Relaxed point defects in Sc2SeS2 (Immm)

Each is one defect in a periodic cell, named by the atoms that it adds and removes. Nearby atoms may have rearranged, and its site needn't be the most stable one. Unless it was free, the lattice is the bulk crystal's, which may come from another functional.

Mg in place of one Sc atom (MgS20Sc19Se10, charge +1), relaxed in r2SCAN:
50
Lattice="-3.7648 10.2249 0 -5.6473 -7.6687 -5.9292 -9.4121 -2.5562 5.9292" pbc="T T T"
Mg -9.419 2.585 -4.203
Sc -9.408 -2.587 -4.036
Sc -5.658 -2.561 -4.038
S -9.427 -0.044 -3.762
S -5.652 -5.074 -3.697
S -5.74 0.09 -3.673
S -9.314 -5.2 -3.63
S -11.259 -7.681 -2.3
S -11.269 -2.602 -2.256
S -7.53 -2.555 -2.269
S -3.789 -2.513 -2.266
Sc -11.178 -0.097 -1.955
Sc -7.639 -0.056 -1.982
Sc -15.057 0.009 -1.989
Sc -3.778 0.037 -2.001
Sc -11.27 -5.147 -1.95
Sc -7.448 -5.056 -1.899
Sc -7.619 5.211 -1.902
S -10.471 2.549 -1.822
S -8.359 2.553 -1.821
Se -13.092 0.149 -0.072
Se -5.732 0.182 -0.079
Se -9.392 -5.224 -0.007
Se -13.166 -5.105 -0.016
Se -9.404 -0.331 0.042
Se -16.901 -0.004 -0.016
Se -1.937 -0.008 -0.016
Se -5.674 4.951 -0.03
Se -9.407 5.457 0.08
Sc -14.905 0.023 1.709
Sc -3.922 -0.003 1.709
Sc -11.299 -5.136 1.923
Sc -11.253 -0.006 1.948
Sc -7.512 5.115 1.941
Sc -7.561 -0.005 1.957
Sc -11.297 5.108 1.967
S -11.304 -2.569 2.224
S -11.285 2.556 2.222
S -7.537 2.556 2.225
S -7.548 -2.557 2.259
S -15.17 2.492 2.282
S -7.427 7.744 2.275
S -13.2 0.01 3.618
S -9.412 -0.002 3.707
S -13.202 5.096 3.69
S -9.38 5.125 3.693
Sc -9.43 -2.571 3.996
Sc -13.201 2.551 3.964
Sc -9.408 2.572 3.977
Se -11.309 2.554 5.894

Mg in place of one Sc atom (MgS20Sc19Se10, charge +3), relaxed in r2SCAN:
50
Lattice="-3.7648 10.2249 0 -5.6473 -7.6687 -5.9292 -9.4121 -2.5562 5.9292" pbc="T T T"
Sc -9.425 -2.953 -4.102
Sc -5.69 -2.53 -3.919
S -5.763 -0.006 -3.663
S -9.347 -5.309 -3.595
S -5.692 -5.057 -3.474
S -9.409 1.854 -3.195
S -11.196 -7.766 -2.281
S -11.186 -2.636 -2.276
S -7.693 -2.508 -2.303
S -3.762 -2.541 -2.198
S -11.092 2.4 -2.083
S -7.739 2.457 -2.089
Sc -15.095 -0.068 -1.972
Sc -3.721 -0.009 -1.971
Sc -11.304 -5.234 -1.898
Sc -7.527 -5.027 -1.781
Sc -7.547 5.208 -1.849
Sc -11.401 -0.155 -1.727
Sc -7.411 -0.06 -1.73
Se -1.835 0.13 -0.052
Se -13.245 -5.461 0.024
Se -9.421 -5.301 0.036
Se -9.403 -0.148 0.031
Se -5.58 -0.095 0.038
Se -13.232 -0.032 0.037
Se -16.983 0.051 -0.048
Se -1.855 4.826 -0.015
Se -5.646 4.981 0.004
Se -9.407 5.153 0.076
Mg -14.929 -8.117 0.151
Sc -3.641 -0.151 1.881
Sc -15.168 -0.036 1.886
Sc -11.315 -5.204 1.959
Sc -11.343 -0.085 1.952
Sc -7.462 -0.099 1.964
Sc -11.285 5.013 1.99
Sc -7.497 5.019 1.992
S -7.524 -2.65 2.203
S -11.322 -2.645 2.163
S -11.294 2.465 2.226
S -7.501 2.465 2.247
S -15.152 2.478 2.292
S -7.409 7.575 2.282
S -13.26 -0.059 3.638
S -9.405 -0.101 3.645
S -13.192 4.99 3.723
S -9.39 5.034 3.746
Sc -9.431 -2.754 3.906
Sc -13.191 2.456 3.947
Sc -9.406 2.524 3.945

Mg in place of one Sc atom (MgS20Sc19Se10, charge +2, atomic moments summing to 0.7 μB), relaxed in r2SCAN:
50
Lattice="-3.7648 10.2249 0 -5.6473 -7.6687 -5.9292 -9.4121 -2.5562 5.9292" pbc="T T T"
Sc -9.418 -2.912 -4.098
Sc -5.686 -2.545 -3.891
S -5.741 -0.026 -3.672
S -9.358 -5.28 -3.613
S -5.704 -5.084 -3.486
S -9.858 1.531 -3.226
S -11.209 -7.757 -2.278
S -11.198 -2.634 -2.281
S -7.693 -2.468 -2.296
S -3.751 -2.576 -2.201
Sc -3.723 -0.032 -1.977
S -11.245 2.427 -2.017
S -7.46 2.529 -2.038
Sc -11.305 -5.228 -1.908
Sc -15.093 -0.064 -1.932
Sc -7.522 5.081 -1.879
Sc -7.529 -4.988 -1.797
Sc -11.374 -0.132 -1.77
Sc -7.415 0.071 -1.745
Se -1.855 0.196 -0.082
Se -13.247 -5.481 0.026
Se -9.418 -5.271 0.027
Se -13.233 -0.086 0.046
Se -9.39 -0.133 0.041
Se -5.577 -0.137 0.04
Se -16.993 0.014 -0.035
Se -1.844 4.873 -0.011
Se -5.615 5.12 0.02
Mg -14.816 -8.114 0.146
Se -9.404 5.139 0.058
Sc -3.634 -0.15 1.899
Sc -11.344 -0.09 1.924
Sc -7.46 -0.102 1.948
Sc -11.316 -5.206 1.975
Sc -15.183 -0.045 1.97
Sc -11.272 5.019 1.977
Sc -7.497 5.033 1.973
S -11.311 -2.652 2.16
S -7.52 -2.651 2.215
S -11.284 2.468 2.217
S -7.498 2.472 2.238
S -15.102 2.49 2.265
S -7.462 7.576 2.281
S -9.398 -0.098 3.644
S -13.203 -0.062 3.657
S -13.174 4.995 3.714
S -9.386 5.03 3.737
Sc -9.428 -2.748 3.917
Sc -9.404 2.521 3.94
Sc -13.169 2.453 3.951

Mg in place of one Sc atom (MgS40Sc39Se20, charge -1), relaxed in r2SCAN:
100
Lattice="-7.5297 0 -11.8585 -7.5297 0 11.8585 -1.8824 12.7811 5.9292" pbc="T T T"
Mg -7.531 0.002 -9.895
S -7.527 2.567 -9.612
S -9.427 0 -8.168
S -5.636 0 -8.166
Sc -9.399 2.53 -7.888
Se -7.53 2.562 -5.934
Se -7.528 7.661 -5.931
Sc -9.416 2.555 -4.002
Sc -5.649 2.55 -4.005
Sc -9.414 7.696 -3.982
S -9.41 0.001 -3.679
S -5.64 0 -3.678
S -9.41 5.117 -3.683
S -5.64 5.112 -3.683
S -9.409 10.214 -3.681
S -11.297 2.563 -2.255
S -7.532 2.56 -2.256
S -3.768 2.561 -2.257
S -11.305 7.671 -2.247
S -7.524 7.67 -2.246
Sc -11.284 10.252 -1.96
Sc -7.535 10.252 -1.962
Sc -11.309 0 -1.918
Sc -7.526 0.001 -1.932
Sc -3.743 -0.001 -1.916
Sc -11.292 5.118 -1.942
Sc -7.529 5.118 -1.946
Sc -3.758 5.111 -1.938
Se -13.163 0 -0.011
Se -5.647 0 0.002
Se -1.894 0 -0.013
Se -13.175 5.12 -0.004
Se -9.41 5.114 -0.003
Se -5.648 5.113 -0.005
Se -13.182 10.211 0.001
Se -9.411 10.218 -0.009
Se -5.641 10.21 0
Sc -7.533 -0.001 1.926
Sc -3.728 0 1.936
Sc -15.06 5.084 1.948
Sc -11.3 5.108 1.935
Sc -7.532 5.111 1.933
Sc -3.764 5.11 1.935
Sc -11.297 10.231 1.926
Sc -7.531 10.231 1.924
Sc -3.766 10.23 1.933
S -11.285 2.559 2.239
S -7.526 2.558 2.247
S -3.767 2.56 2.24
S -15.056 7.663 2.246
S -11.289 7.667 2.247
S -7.525 7.668 2.248
S -3.762 7.667 2.246
S -9.411 0 3.671
S -5.652 -0.001 3.669
S -13.17 5.11 3.683
S -9.413 5.112 3.676
S -5.651 5.111 3.677
S -1.893 5.11 3.681
S -13.177 10.218 3.672
S -9.414 10.222 3.674
S -5.652 10.219 3.672
Sc -13.184 2.529 3.969
Sc -9.414 2.549 3.989
Sc -5.639 2.549 3.99
Sc -13.179 7.663 3.987
Sc -9.409 7.669 3.988
Sc -5.64 7.669 3.991
Sc -1.877 7.664 3.989
Se -11.288 2.569 5.927
Se -7.529 2.555 5.924
Se -3.771 2.571 5.928
Se -11.292 7.666 5.925
Se -7.531 7.664 5.925
Se -3.764 7.662 5.926
Se -11.293 12.78 5.93
Sc -9.414 2.548 7.862
Sc -5.649 2.549 7.864
Sc -13.183 7.67 7.864
Sc -9.415 7.668 7.863
Sc -5.645 7.67 7.865
Sc -13.216 12.78 7.866
S -9.406 5.112 8.175
S -5.646 5.113 8.175
S -13.166 10.219 8.166
S -9.408 10.221 8.178
S -5.65 10.219 8.167
S -7.533 2.561 9.606
S -11.297 7.669 9.605
S -7.533 7.668 9.605
Sc -7.525 5.109 9.922
Sc -11.298 10.231 9.919
Sc -7.52 10.23 9.919
Se -9.412 5.122 11.856
Se -9.412 10.226 11.852
Sc -7.533 10.226 13.794
S -11.285 12.78 14.108
S -7.532 12.779 14.108
S -9.416 10.217 15.536
Sc -9.408 12.779 15.889
